Crystal record: CdGa4O7 (C2/c)

The starting structure is a guess, made by putting other elements into another crystal's structure, and relaxing or resizing it with learned potentials.

Method
r2SCAN: meta-GGA DFT (our DFT code), gave the structure
PBEsol: plane-wave DFT (our DFT code), relaxed for itself
SevenNet-l3i5: machine-learned potential, relaxed for itself
GAM: plane-wave DFT (VASP), at the r2SCAN geometry

Computing times, on virtual CPUs of a shared AMD EPYC server
Method | k-points | One run
r2SCAN (our DFT code) | 4×3×3 | 94 s on 1 CPU
r2SCAN (VASP) | 4×3×3 | not given
PBEsol (our DFT code) | 4×3×3 | 59 s on 1 CPU
GAM (VASP) | 4×3×3 | not given
r2SCAN+rVV10 (our DFT code) | 4×3×3 | 57 s on 1 CPU
DD-RSH-CAM (VASP) | 2×2×2 | not given
HSE06 (VASP) | 2×2×2 | not given
G0W0@r2SCAN (VASP) | 2×2×2 | not given
SevenNet-l3i5 | n/a | 1.3 s on 1 CPU
One run is the wall time to compute the 24-atom cell from scratch, at fixed geometry with those k-points, plus any analysis of its bands, orbitals and charges, which differs between methods. One run of DD-RSH-CAM (VASP) leaves out the run for its permittivity. Semilocal runs correct the energies, forces and stresses of HSE06 (VASP) for a coarse k-mesh, and a single run's time leaves them out.

GAM is a nonseparable gradient functional of the Minnesota family, made for molecules, including those with transition metals.

Structure
Monoclinic, C2/c (No. 15), with a = 12.927 Å, b = 9.096 Å, c = 5.588 Å, β = 104.6°
O 4e (0, 0.535, 1/4), 8f (0.1123, 0.072, 0.609), 8f (0.1112, 0.247, 0.133), 8f (0.3040, 0.060, 0.429)
Ga 8f (0.1225, 0.436, 0.236), 8f (0.1548, 0.084, 0.320)
Cd 4e (0, 0.215, 3/4)

Cd has 5 O at 2.24 to 2.28 Å; Ga has 4 O at 1.81 to 1.88 Å.

Properties
Formation energy (eV/atom): r2SCAN gives −1.941, PBEsol gives −1.776
Bulk modulus (GPa): PBEsol gives 120, SevenNet-l3i5 gives 109
Long-wavelength refractive index: GAM gives 1.87
Shear modulus (GPa): PBEsol gives 36, SevenNet-l3i5 gives 36

The tight-binding model GFN1-xTB disagrees on the bulk modulus, giving 47 GPa.

Stability
At 0 K, PBEsol finds no imaginary vibration at the zone centre.